Relaxed structures from a DFT study of these cases:
- an In vacancy with added H near the interface of amorphous Al2O3 on bixbyite In2O3(001)
- an In vacancy near the interface of amorphous Al2O3 on bixbyite In2O3(001)

They can include metastable forms and reference structures, such as a clean host or a free molecule. Learned potentials proposed many of the starting structures, and made any amorphous part.

A periodic cell (Al44In47O138, charge -2, net moment 1 μB), relaxed in r2SCAN:
229
Lattice="10.1571 0 0 0 10.1571 0 0 0 26.5713" pbc="T T T"
O 6.549 4.008 0.122
O 1.941 4.506 0.174
O 3.868 9.408 0.323
In 2.643 7.712 0.924
In 0.093 4.928 1.036
In 7.875 2.661 1.143
In 7.596 7.711 1.145
In 0.204 9.788 1.074
In 2.708 2.796 1.185
In 5.31 5.394 1.194
In 5.262 0.527 1.257
O 9.309 1.209 2.083
O 1.188 6.41 2.115
O 6.307 9.065 2.123
O 4.2 3.997 2.205
O 3.994 6.759 2.293
O 1.722 9.128 2.398
O 3.645 1.319 2.52
O 8.755 4.122 2.465
O 6.767 6.292 2.495
O 9.072 8.623 2.458
O 6.493 1.702 2.616
O 1.366 3.619 2.628
In 7.828 0.099 3.335
In 2.655 5.219 3.307
In 9.989 2.662 3.68
In 0.493 7.739 3.656
In 5.517 7.725 3.661
In 4.915 2.66 3.759
In 2.668 0.137 3.985
In 7.796 5.206 4.048
O 4.01 8.703 4.733
O 8.758 1.261 4.848
O 1.368 1.697 4.806
O 6.459 3.655 4.8
O 9.11 6.795 4.786
O 6.793 9.163 4.84
O 3.665 4.123 4.874
O 1.746 6.354 4.855
O 9.219 4.025 5.234
O 6.331 6.422 5.215
O 1.264 9.102 5.199
O 4.107 1.31 5.252
In 0.187 0.503 6.238
In 2.7 2.692 6.239
In 7.805 2.694 6.247
In 5.237 4.88 6.235
In 0.176 5.572 6.224
In 2.698 7.767 6.224
In 7.765 7.764 6.219
In 5.243 9.961 6.215
O 1.294 4.051 7.149
O 6.359 1.358 7.161
O 4.126 6.433 7.187
O 9.201 9.112 7.151
O 6.817 4.135 7.526
O 8.758 6.359 7.539
O 3.662 9.209 7.535
O 1.747 1.276 7.574
O 9.164 1.711 7.61
O 4.08 3.636 7.616
O 1.37 6.809 7.625
O 6.429 8.749 7.613
In 7.783 0.183 8.405
In 2.727 5.217 8.455
In 10.007 7.804 8.729
In 5.598 2.709 8.801
In 0.533 2.762 8.825
In 4.885 7.804 8.771
In 2.707 0.196 9.132
In 7.807 5.215 9.095
O 9.018 3.612 9.696
O 6.477 6.844 9.824
O 6.833 1.29 9.93
O 4.046 1.744 9.944
O 1.911 3.986 9.868
O 1.357 8.765 9.862
O 8.741 9.191 9.918
O 3.697 6.398 9.957
O 6.36 4.087 10.298
O 9.154 6.524 10.281
O 4.105 9.155 10.322
O 1.274 1.35 10.361
In 5.218 0.567 11.325
In 7.897 2.793 11.287
In 5.286 5.63 11.303
In 2.673 7.804 11.314
In 7.724 7.826 11.32
In 0.143 10.004 11.304
In 2.647 2.744 11.381
O 4.188 4.075 12.214
O 6.301 9.167 12.229
O 9.235 1.365 12.364
O 1.324 6.513 12.373
O 6.47 1.838 12.593
O 6.83 6.393 12.614
O 9.104 8.785 12.647
O 1.697 9.269 12.646
O 4.075 6.908 12.692
O 8.686 4.011 12.784
O 3.697 1.32 12.85
O 1.681 3.481 13.107
In 7.71 0.196 13.414
In 2.718 5.298 13.388
In 4.98 2.811 13.789
In 0.426 7.738 13.767
In 10.046 2.823 13.881
In 5.521 7.807 13.919
In 2.547 0.143 14.249
In 7.948 5.327 14.158
O 4.139 4.564 14.903
O 8.969 7.003 14.906
O 6.982 9.026 14.86
O 6.722 3.634 15.048
O 4.146 9.132 15.018
O 1.059 1.425 15.138
O 8.677 1.143 15.214
O 5.811 1.342 15.186
O 2.11 6.291 15.282
O 6.256 6.305 15.289
O 1.115 8.915 15.445
O 9.365 4.149 15.453
Al 7.285 2.087 15.766
Al 7.946 8.062 15.904
Al 10.112 0.197 16.089
Al 4.766 0.265 16.054
Al 5.828 4.789 16.061
Al 3.099 5.032 16.315
O 3.358 1.277 16.355
O 1.682 3.934 16.472
Al 1.697 7.412 16.629
Al 1.88 2.13 16.754
Al 0.114 4.82 16.768
O 9.103 9.056 16.9
O 4.614 4.12 17.201
O 7.376 4.922 17.335
O 0.197 6.545 17.277
O 6.997 7.704 17.362
O 5.621 10.048 17.523
O 0.579 1.112 17.557
O 7.343 2.124 17.55
O 3.06 6.309 17.607
O 1.416 8.599 18.002
Al 7.376 6.335 18.339
Al 9.814 8.117 18.31
Al 7.976 3.588 18.354
O 9.771 4.013 18.389
Al 5.836 8.505 18.453
O 2.383 2.806 18.563
Al 4.106 3.225 18.597
Al 6.539 0.91 18.695
O 4.179 8.268 18.978
O 5.879 6.491 19.23
Al 0.705 0.703 19.277
Al 3.832 6.436 19.287
Al 2.554 8.76 19.302
O 4.996 1.845 19.406
O 8.706 6.96 19.398
Al 1.053 3.588 19.48
O 6.8 9.454 19.57
O 9.703 9.504 19.628
O 6.898 3.924 19.704
O 4.17 4.576 19.731
O 2.4 0.28 19.803
O 7.694 1.453 20.06
O 2.189 7.256 20.124
O 0.245 2.167 20.212
O 1.778 4.712 20.648
Al 5.877 5.267 20.593
Al 8.194 9.861 20.654
Al 3.916 1.007 20.771
Al 6.468 2.566 20.905
O 4.365 6.343 21.215
Al 8.467 6.817 21.201
Al 1.534 6.314 21.44
O 3.074 2.423 21.544
Al 3.597 4.221 21.493
Al 9.264 2.273 21.615
O 5.531 1.206 21.741
O 7.229 5.713 21.685
O 5.417 3.923 21.787
O 7.823 8.394 21.785
O 3.72 9.481 21.78
O 9.969 6.175 21.931
O 9.121 0.537 22.044
O 7.751 2.982 22.091
Al 3.978 7.721 22.218
O 0.179 3.383 22.571
O 2.332 7.301 22.751
O 1.452 0.926 22.945
Al 1.865 2.799 22.908
Al 6.882 4.229 23.071
O 2.778 4.464 23.074
Al 2.908 10.142 23.19
Al 9.918 4.978 23.347
Al 6.905 8.295 23.347
Al 10.127 0.045 23.401
Al 5.699 1.176 23.482
O 5.186 7.754 23.528
O 0.086 8.535 23.928
O 6.87 10.013 23.995
O 4.078 0.898 24.124
O 8.395 4.689 24.117
O 6.084 5.389 24.146
O 6.141 2.72 24.164
O 7.926 7.369 24.418
O 0.852 5.832 24.481
Al 1.726 7.631 24.482
O 2.491 9.282 24.617
O 1.679 2.989 24.681
O 9.465 1.006 24.793
Al 4.829 6.356 24.906
Al 2.4 4.767 25.012
Al 7.468 5.782 25.245
O 3.122 6.762 25.343
Al 7.897 0.325 25.39
Al 9.428 7.752 25.383
O 4.194 4.587 25.54
Al 0.447 2.172 25.61
Al 5.314 3.218 25.632
Al 3.207 0.412 25.743
O 6.036 6.735 26.275
O 0.868 8.024 26.29
O 8.593 9.118 26.308
O 4.223 1.951 26.43
O 1.574 1.079 26.549
O 6.913 1.165 26.514
O 8.787 6.315 26.51
O 9.57 3.178 26.552

A periodic cell (Al44In47O138, charge -1), relaxed in r2SCAN:
229
Lattice="10.1571 0 0 0 10.1571 0 0 0 26.5713" pbc="T T T"
O 6.553 4.005 0.124
O 1.944 4.516 0.184
O 3.865 9.405 0.327
In 2.641 7.708 0.913
In 0.087 4.933 1.022
In 7.875 2.659 1.139
In 7.59 7.707 1.139
In 0.201 9.782 1.07
In 2.704 2.792 1.174
In 5.299 5.388 1.179
In 5.263 0.523 1.25
O 9.309 1.204 2.097
O 1.177 6.407 2.117
O 6.305 9.062 2.126
O 4.197 3.993 2.202
O 3.988 6.756 2.291
O 1.717 9.123 2.403
O 3.646 1.314 2.52
O 8.756 4.117 2.472
O 6.759 6.286 2.495
O 9.064 8.618 2.467
O 6.497 1.697 2.619
O 1.369 3.61 2.628
In 7.828 0.098 3.326
In 2.648 5.216 3.283
In 0.489 7.737 3.649
In 5.508 7.719 3.641
In 4.915 2.653 3.74
In 9.987 2.663 3.667
In 2.664 0.131 3.973
In 7.788 5.201 4.039
O 4.014 8.7 4.733
O 1.366 1.698 4.804
O 6.454 3.646 4.799
O 1.745 6.344 4.849
O 9.111 6.789 4.803
O 6.786 9.175 4.84
O 8.759 1.258 4.867
O 3.658 4.12 4.862
O 9.21 4.02 5.247
O 6.327 6.422 5.215
O 1.261 9.099 5.208
O 4.111 1.306 5.251
In 0.19 0.525 6.228
In 2.711 2.688 6.214
In 7.802 2.673 6.235
In 5.215 4.873 6.198
In 0.179 5.56 6.208
In 2.708 7.754 6.196
In 7.753 7.787 6.186
In 5.236 9.956 6.211
O 1.303 4.046 7.141
O 9.189 9.158 7.139
O 6.368 1.339 7.18
O 4.128 6.422 7.192
O 6.804 4.119 7.496
O 3.651 9.196 7.536
O 1.759 1.26 7.562
O 4.087 3.623 7.604
O 8.75 6.431 7.569
O 1.377 6.792 7.601
O 6.42 8.736 7.621
O 9.159 1.743 7.685
In 7.78 0.148 8.425
In 2.735 5.203 8.455
In 10.036 7.83 8.626
In 0.604 2.735 8.792
In 5.582 2.67 8.789
In 4.854 7.806 8.773
In 7.613 5.312 8.985
In 2.697 0.167 9.132
O 9.109 3.723 9.754
O 1.959 3.926 9.85
O 6.886 1.289 9.949
O 4.048 1.71 9.938
O 6.461 6.877 9.864
O 1.327 8.716 9.86
O 8.728 8.978 9.902
O 3.695 6.382 9.961
O 9.348 5.177 10.152
O 6.355 4.074 10.262
O 4.079 9.138 10.335
O 1.253 1.306 10.351
In 7.84 2.801 11.332
In 5.26 5.598 11.328
In 2.663 7.777 11.337
In 0.125 9.962 11.314
In 5.177 0.564 11.353
In 2.631 2.709 11.4
In 7.624 7.858 11.373
O 4.172 4.042 12.213
O 9.19 1.326 12.335
O 6.246 9.175 12.267
O 1.308 6.502 12.38
O 6.421 1.833 12.603
O 6.84 6.359 12.602
O 9.081 8.736 12.63
O 1.679 9.256 12.649
O 4.076 6.881 12.703
O 8.645 3.957 12.828
O 3.667 1.302 12.86
O 1.64 3.461 13.092
In 7.676 0.198 13.44
In 2.685 5.271 13.395
In 4.94 2.796 13.832
In 0.424 7.711 13.791
In 10.026 2.795 13.909
In 5.48 7.783 13.972
In 7.937 5.307 14.187
In 2.524 0.125 14.271
O 4.092 4.527 14.894
O 8.954 6.992 14.914
O 6.978 8.994 14.858
O 4.125 9.113 15.038
O 1.041 1.418 15.146
O 6.699 3.611 15.07
O 8.665 1.135 15.212
O 5.809 1.304 15.181
O 2.098 6.291 15.282
O 6.224 6.266 15.282
O 1.1 8.913 15.447
O 9.353 4.146 15.463
Al 7.268 2.068 15.783
Al 7.954 8.062 15.921
Al 4.752 0.25 16.069
Al 10.108 0.189 16.106
Al 5.846 4.769 16.11
O 3.345 1.272 16.333
Al 3.087 5.017 16.318
O 1.666 3.926 16.473
Al 1.696 7.393 16.65
Al 1.873 2.128 16.769
Al 0.102 4.812 16.783
O 9.097 9.055 16.914
O 4.598 4.106 17.202
O 7.368 4.909 17.346
O 0.186 6.538 17.283
O 6.99 7.683 17.358
O 5.613 10.032 17.53
O 0.575 1.107 17.567
O 7.331 2.111 17.559
O 3.048 6.295 17.608
O 1.413 8.593 18.004
Al 9.813 8.114 18.327
Al 7.972 3.57 18.372
O 9.763 4.005 18.399
Al 7.378 6.327 18.353
Al 5.832 8.485 18.463
O 2.376 2.803 18.564
Al 4.1 3.221 18.612
Al 6.527 0.896 18.708
O 4.17 8.256 18.977
O 5.879 6.49 19.235
Al 0.699 0.701 19.292
Al 3.818 6.43 19.296
Al 2.55 8.758 19.309
O 4.985 1.835 19.406
O 8.705 6.956 19.405
Al 1.05 3.585 19.493
O 6.799 9.441 19.573
O 9.701 9.499 19.637
O 6.889 3.921 19.71
O 4.166 4.575 19.736
O 2.395 0.278 19.807
O 7.684 1.447 20.061
O 2.179 7.251 20.123
O 0.24 2.166 20.223
Al 5.872 5.267 20.601
O 1.778 4.709 20.659
Al 8.189 9.858 20.662
Al 3.912 1.004 20.779
Al 6.468 2.563 20.914
O 4.36 6.341 21.218
Al 8.464 6.814 21.211
Al 1.528 6.312 21.445
O 3.071 2.421 21.549
Al 3.595 4.219 21.503
Al 9.269 2.273 21.634
O 5.529 1.204 21.745
O 7.225 5.712 21.692
O 5.415 3.92 21.793
O 7.821 8.393 21.792
O 3.716 9.477 21.782
O 9.966 6.171 21.939
O 9.118 0.535 22.05
O 7.753 2.981 22.095
Al 3.976 7.719 22.222
O 0.183 3.381 22.587
O 2.33 7.297 22.754
Al 1.869 2.796 22.922
O 1.449 0.924 22.953
Al 6.881 4.226 23.075
O 2.783 4.459 23.089
Al 2.904 10.137 23.194
Al 10.125 0.04 23.404
Al 9.917 4.977 23.355
Al 6.902 8.293 23.351
Al 5.696 1.171 23.486
O 5.183 7.75 23.533
O 0.085 8.53 23.932
O 6.865 10.009 24
O 4.074 0.894 24.128
O 8.393 4.685 24.124
O 6.141 2.715 24.167
O 6.08 5.384 24.154
O 7.923 7.366 24.423
O 0.85 5.832 24.491
Al 1.724 7.627 24.48
O 2.489 9.277 24.621
O 1.685 2.986 24.697
O 9.464 1 24.798
Al 4.83 6.362 24.905
Al 2.402 4.768 25.018
Al 7.466 5.778 25.247
O 3.121 6.762 25.348
Al 7.895 0.319 25.392
Al 9.427 7.747 25.384
Al 0.445 2.166 25.611
Al 5.315 3.218 25.632
O 4.197 4.59 25.562
Al 3.205 0.407 25.743
O 6.036 6.738 26.279
O 0.862 8.024 26.298
O 8.592 9.114 26.314
O 4.224 1.948 26.433
O 6.917 1.158 26.522
O 8.785 6.31 26.515
O 1.572 1.074 26.557
O 9.575 3.171 26.56

A periodic cell (Al44In47O138, charge -1), relaxed in r2SCAN:
229
Lattice="10.1571 0 0 0 10.1571 0 0 0 26.5713" pbc="T T T"
O 6.553 4.006 0.13
O 1.948 4.512 0.184
O 3.872 9.414 0.327
In 2.649 7.715 0.909
In 0.091 4.936 1.022
In 7.879 2.666 1.141
In 7.587 7.712 1.135
In 0.203 9.79 1.063
In 2.709 2.797 1.18
In 5.299 5.394 1.18
In 5.266 0.533 1.252
O 9.312 1.211 2.1
O 1.191 6.404 2.11
O 6.302 9.069 2.126
O 4.199 4.003 2.219
O 3.989 6.761 2.295
O 1.719 9.127 2.392
O 3.651 1.324 2.526
O 8.758 4.122 2.476
O 6.756 6.293 2.493
O 9.064 8.63 2.45
O 6.497 1.712 2.627
O 1.377 3.612 2.641
In 7.824 0.099 3.319
In 2.655 5.219 3.298
In 0.484 7.727 3.625
In 5.502 7.725 3.648
In 9.988 2.666 3.673
In 4.919 2.666 3.752
In 2.663 0.134 3.965
In 7.789 5.215 4.04
O 4.002 8.711 4.735
O 1.358 1.691 4.817
O 6.444 3.671 4.832
O 9.103 6.795 4.755
O 6.782 9.18 4.838
O 8.739 1.261 4.865
O 3.674 4.129 4.897
O 1.734 6.334 4.856
O 6.316 6.429 5.217
O 1.248 9.088 5.174
O 4.112 1.316 5.258
O 9.216 4.013 5.25
In 0.149 0.462 6.184
In 2.729 2.69 6.214
In 7.768 2.699 6.23
In 0.165 5.567 6.21
In 2.672 7.77 6.2
In 7.763 7.787 6.183
In 5.238 9.958 6.213
In 5.23 4.901 6.256
O 6.335 1.371 7.196
O 1.319 4.02 7.186
O 4.09 6.44 7.176
O 9.179 9.13 7.164
O 1.757 1.21 7.521
O 8.734 6.36 7.452
O 3.646 9.205 7.527
O 9.096 1.743 7.645
O 6.84 4.154 7.589
O 1.328 6.817 7.611
O 6.412 8.744 7.619
O 4.052 3.669 7.695
In 7.738 0.168 8.428
In 2.652 5.267 8.434
In 0.561 2.563 8.657
In 5.62 2.745 8.835
In 4.825 7.8 8.761
In 9.959 7.794 8.778
In 2.726 0.162 9.133
In 7.759 5.43 9.078
O 6.34 6.861 9.845
O 1.355 8.771 9.859
O 8.754 9.305 9.937
O 6.868 1.375 9.969
O 4.04 1.776 9.96
O 0.162 4.073 9.97
O 3.623 6.354 9.954
O 1.67 4.208 10.076
O 9.076 6.556 10.215
O 1.309 1.37 10.314
O 6.606 4.109 10.315
O 4.095 9.154 10.331
In 5.29 5.638 11.319
In 2.641 7.787 11.328
In 7.769 7.805 11.293
In 0.146 10.013 11.302
In 5.197 0.547 11.362
In 2.625 2.686 11.441
In 7.824 2.752 11.438
O 4.2 4.039 12.132
O 6.321 9.153 12.213
O 9.23 1.376 12.351
O 1.322 6.517 12.409
O 6.838 6.39 12.619
O 1.698 9.293 12.636
O 6.423 1.798 12.662
O 4.082 6.895 12.675
O 9.116 8.792 12.656
O 8.704 4.011 12.783
O 3.679 1.303 12.863
O 1.676 3.469 13.112
In 7.718 0.146 13.43
In 2.707 5.297 13.383
In 4.932 2.799 13.845
In 0.422 7.736 13.787
In 10.05 2.822 13.917
In 5.524 7.782 13.924
In 7.941 5.332 14.162
In 2.538 0.116 14.284
O 4.076 4.501 14.856
O 8.955 7.008 14.914
O 6.968 9.009 14.879
O 4.149 9.104 15.014
O 1.048 1.425 15.144
O 6.73 3.617 15.06
O 8.67 1.133 15.205
O 5.788 1.331 15.215
O 2.127 6.292 15.289
O 6.223 6.265 15.29
O 9.373 4.176 15.442
O 1.113 8.917 15.449
Al 7.271 2.06 15.774
Al 7.958 8.071 15.926
Al 4.762 0.228 16.069
Al 10.116 0.196 16.103
Al 5.911 4.772 16.135
O 3.338 1.234 16.338
Al 3.109 5.017 16.303
O 1.683 3.924 16.469
Al 1.715 7.392 16.65
Al 1.884 2.124 16.766
Al 0.123 4.819 16.775
O 9.109 9.061 16.916
O 4.622 4.104 17.179
O 0.201 6.542 17.28
O 7.396 4.907 17.354
O 7.011 7.679 17.368
O 5.625 10.022 17.534
O 0.582 1.112 17.567
O 7.348 2.111 17.554
O 3.063 6.284 17.613
O 1.431 8.594 18.003
Al 9.83 8.117 18.324
Al 7.997 3.56 18.376
O 9.784 4.004 18.39
Al 7.405 6.326 18.363
Al 5.849 8.478 18.471
O 2.398 2.803 18.558
Al 4.122 3.225 18.598
Al 6.541 0.894 18.702
O 4.185 8.25 18.983
O 5.902 6.493 19.241
Al 0.714 0.703 19.289
Al 3.826 6.426 19.295
Al 2.565 8.759 19.31
O 5.003 1.84 19.401
O 8.73 6.956 19.412
Al 1.071 3.586 19.485
O 6.813 9.443 19.576
O 9.717 9.501 19.637
O 6.91 3.923 19.709
O 4.187 4.574 19.726
O 2.411 0.28 19.804
O 7.701 1.451 20.055
O 2.19 7.254 20.127
O 0.256 2.17 20.22
Al 5.888 5.267 20.6
O 1.797 4.711 20.652
Al 8.205 9.86 20.66
Al 3.924 1.008 20.773
Al 6.481 2.564 20.91
O 4.367 6.334 21.218
Al 8.479 6.816 21.216
Al 1.541 6.311 21.446
O 3.084 2.425 21.546
Al 3.609 4.223 21.498
Al 9.282 2.276 21.629
O 5.54 1.206 21.741
O 7.239 5.713 21.695
O 5.428 3.921 21.79
O 7.835 8.395 21.793
O 3.728 9.478 21.781
O 9.98 6.17 21.942
O 9.131 0.538 22.048
O 7.764 2.981 22.095
Al 3.985 7.719 22.218
O 0.194 3.384 22.583
O 2.341 7.298 22.756
Al 1.881 2.799 22.918
O 1.46 0.927 22.951
Al 6.892 4.227 23.074
O 2.794 4.462 23.085
Al 2.915 10.139 23.191
Al 6.912 8.297 23.349
Al 10.136 0.044 23.404
Al 9.928 4.977 23.356
Al 5.704 1.175 23.483
O 5.194 7.75 23.529
O 0.093 8.533 23.93
O 6.873 10.013 23.998
O 4.082 0.899 24.127
O 8.403 4.686 24.125
O 6.149 2.717 24.168
O 6.088 5.382 24.155
O 7.931 7.368 24.421
O 0.861 5.832 24.492
Al 1.732 7.631 24.481
O 2.496 9.283 24.621
O 1.692 2.99 24.693
O 9.472 1.006 24.797
Al 4.837 6.366 24.903
Al 2.409 4.769 25.018
Al 7.475 5.782 25.245
Al 7.901 0.326 25.39
O 3.13 6.769 25.351
Al 9.433 7.752 25.382
Al 0.452 2.172 25.61
Al 5.321 3.223 25.631
O 4.202 4.595 25.563
Al 3.211 0.414 25.742
O 6.042 6.742 26.277
O 0.868 8.027 26.295
O 8.596 9.118 26.308
O 4.229 1.955 26.435
O 6.925 1.161 26.526
O 8.79 6.314 26.515
O 1.577 1.081 26.557
O 9.58 3.175 26.561

A periodic cell (Al44In47O138, charge -1), relaxed in r2SCAN:
229
Lattice="10.1571 0 0 0 10.1571 0 0 0 26.5713" pbc="T T T"
O 6.562 4.012 0.112
O 1.952 4.519 0.183
O 3.872 9.408 0.324
In 2.648 7.709 0.906
In 0.093 4.936 1.016
In 7.879 2.663 1.128
In 7.594 7.705 1.134
In 0.207 9.78 1.058
In 5.267 0.528 1.247
In 2.71 2.791 1.168
In 5.307 5.387 1.174
O 9.312 1.203 2.074
O 1.184 6.409 2.11
O 6.309 9.063 2.119
O 4.209 3.991 2.201
O 3.998 6.756 2.282
O 1.724 9.127 2.393
O 3.652 1.319 2.517
O 8.758 4.12 2.459
O 6.766 6.285 2.496
O 9.068 8.617 2.463
O 6.497 1.706 2.615
O 1.375 3.611 2.621
In 7.828 0.1 3.308
In 2.668 5.209 3.265
In 9.989 2.656 3.648
In 0.498 7.746 3.638
In 5.517 7.714 3.633
In 4.915 2.654 3.751
In 2.669 0.139 3.964
In 7.797 5.192 4.038
O 4.028 8.704 4.719
O 8.755 1.254 4.837
O 1.372 1.706 4.795
O 6.458 3.648 4.811
O 1.786 6.361 4.812
O 9.123 6.783 4.809
O 6.787 9.173 4.828
O 3.659 4.117 4.873
O 9.227 4.006 5.222
O 6.34 6.415 5.223
O 1.273 9.106 5.195
O 4.107 1.303 5.254
In 0.277 5.53 6.129
In 0.192 0.528 6.197
In 2.701 2.677 6.238
In 7.803 2.672 6.234
In 5.22 4.862 6.225
In 2.748 7.768 6.183
In 7.752 7.791 6.162
In 5.243 9.95 6.206
O 9.192 9.108 7.101
O 6.359 1.326 7.168
O 1.302 4.043 7.162
O 4.138 6.415 7.201
O 8.749 6.169 7.402
O 6.768 4.072 7.534
O 1.397 6.851 7.544
O 3.685 9.202 7.544
O 1.733 1.26 7.581
O 9.155 1.682 7.607
O 4.061 3.616 7.627
O 6.454 8.711 7.619
In 7.771 0.165 8.423
In 2.718 5.213 8.47
In 0.065 8.083 8.614
In 5.543 2.625 8.795
In 0.492 2.766 8.843
O 9.25 6.262 8.82
In 4.897 7.778 8.778
In 2.74 0.22 9.137
In 7.623 5.015 9.178
O 8.931 3.505 9.742
O 6.521 6.778 9.84
O 1.871 3.991 9.875
O 1.44 8.805 9.92
O 8.796 9.122 9.907
O 6.789 1.213 9.952
O 4.01 1.737 9.979
O 3.706 6.392 9.972
O 4.14 9.138 10.328
O 1.245 1.35 10.367
O 6.233 3.977 10.363
In 7.863 2.713 11.346
In 7.637 7.897 11.298
In 5.173 0.563 11.378
In 2.603 2.751 11.403
In 5.259 5.604 11.355
In 2.718 7.806 11.368
In 0.157 10.008 11.358
O 4.144 4.061 12.245
O 6.264 9.163 12.273
O 9.212 1.32 12.415
O 1.326 6.521 12.367
O 6.439 1.806 12.634
O 6.88 6.381 12.566
O 9.091 8.723 12.605
O 4.094 6.887 12.727
O 1.7 9.264 12.677
O 8.661 3.984 12.794
O 3.664 1.315 12.874
O 1.634 3.48 13.116
In 2.682 5.284 13.414
In 7.693 0.174 13.462
In 4.945 2.8 13.832
In 0.43 7.719 13.789
In 10.02 2.814 13.924
In 5.507 7.795 13.972
In 7.945 5.316 14.167
In 2.531 0.142 14.298
O 4.112 4.548 14.912
O 8.965 6.999 14.913
O 6.984 9 14.884
O 4.135 9.112 15.043
O 6.706 3.611 15.062
O 8.659 1.131 15.239
O 5.795 1.315 15.201
O 1.034 1.428 15.161
O 2.095 6.294 15.289
O 6.249 6.267 15.266
O 9.353 4.16 15.465
O 1.098 8.917 15.456
Al 7.261 2.069 15.79
Al 7.964 8.055 15.933
Al 4.751 0.246 16.081
Al 10.103 0.195 16.12
Al 5.84 4.772 16.091
O 3.334 1.258 16.343
Al 3.092 5.022 16.331
O 1.669 3.931 16.479
Al 1.694 7.403 16.653
Al 1.869 2.13 16.778
Al 0.105 4.818 16.787
O 9.099 9.052 16.929
O 4.606 4.108 17.209
O 7.368 4.91 17.344
O 0.19 6.542 17.29
O 6.987 7.679 17.361
O 5.614 10.031 17.54
O 0.572 1.11 17.58
O 7.329 2.115 17.565
O 3.052 6.302 17.613
O 1.416 8.597 18.012
Al 9.818 8.113 18.337
Al 7.972 3.575 18.37
O 9.765 4.007 18.401
Al 7.378 6.323 18.355
Al 5.836 8.484 18.471
O 2.38 2.805 18.568
Al 4.105 3.223 18.616
Al 6.532 0.897 18.712
O 4.175 8.258 18.987
O 5.881 6.493 19.242
Al 0.702 0.701 19.301
Al 3.821 6.432 19.301
Al 2.554 8.761 19.315
O 4.99 1.838 19.411
O 8.706 6.955 19.409
Al 1.052 3.587 19.495
O 6.805 9.441 19.578
O 9.708 9.498 19.649
O 6.893 3.925 19.713
O 4.168 4.577 19.739
O 2.4 0.281 19.813
O 7.688 1.447 20.065
O 2.181 7.253 20.128
O 0.244 2.168 20.229
Al 5.875 5.267 20.604
O 1.78 4.71 20.662
Al 8.193 9.859 20.667
Al 3.916 1.006 20.78
Al 6.471 2.564 20.914
O 4.361 6.339 21.223
Al 8.466 6.814 21.214
Al 1.53 6.313 21.448
Al 3.599 4.223 21.506
Al 9.271 2.275 21.636
O 3.076 2.424 21.553
O 5.533 1.204 21.746
O 7.227 5.713 21.696
O 5.418 3.921 21.794
O 7.825 8.393 21.795
O 3.72 9.477 21.784
O 9.968 6.171 21.942
O 9.12 0.537 22.055
O 7.756 2.984 22.095
Al 3.978 7.72 22.224
O 0.186 3.381 22.592
O 2.332 7.298 22.756
Al 1.873 2.797 22.922
O 1.453 0.925 22.953
Al 6.884 4.229 23.073
O 2.787 4.463 23.091
Al 2.908 10.138 23.193
Al 10.129 0.04 23.405
Al 9.919 4.977 23.357
Al 6.905 8.292 23.352
Al 5.7 1.171 23.486
O 5.186 7.751 23.535
O 0.087 8.529 23.93
O 6.869 10.008 24
O 4.078 0.895 24.127
O 8.396 4.684 24.124
O 6.145 2.715 24.165
O 6.082 5.383 24.154
O 7.925 7.362 24.422
O 0.852 5.833 24.493
Al 1.726 7.629 24.48
O 2.49 9.28 24.621
O 1.693 2.987 24.697
O 9.469 0.999 24.801
Al 4.834 6.367 24.904
Al 2.407 4.769 25.017
Al 7.468 5.773 25.248
O 3.125 6.767 25.349
Al 7.899 0.318 25.39
Al 9.429 7.745 25.379
Al 0.451 2.166 25.608
Al 5.319 3.223 25.626
O 4.201 4.595 25.563
Al 3.211 0.409 25.74
O 6.041 6.741 26.278
O 0.865 8.025 26.295
O 8.594 9.112 26.311
O 4.231 1.952 26.429
O 6.921 1.159 26.519
O 8.789 6.309 26.513
O 1.579 1.077 26.554
O 9.581 3.177 26.552
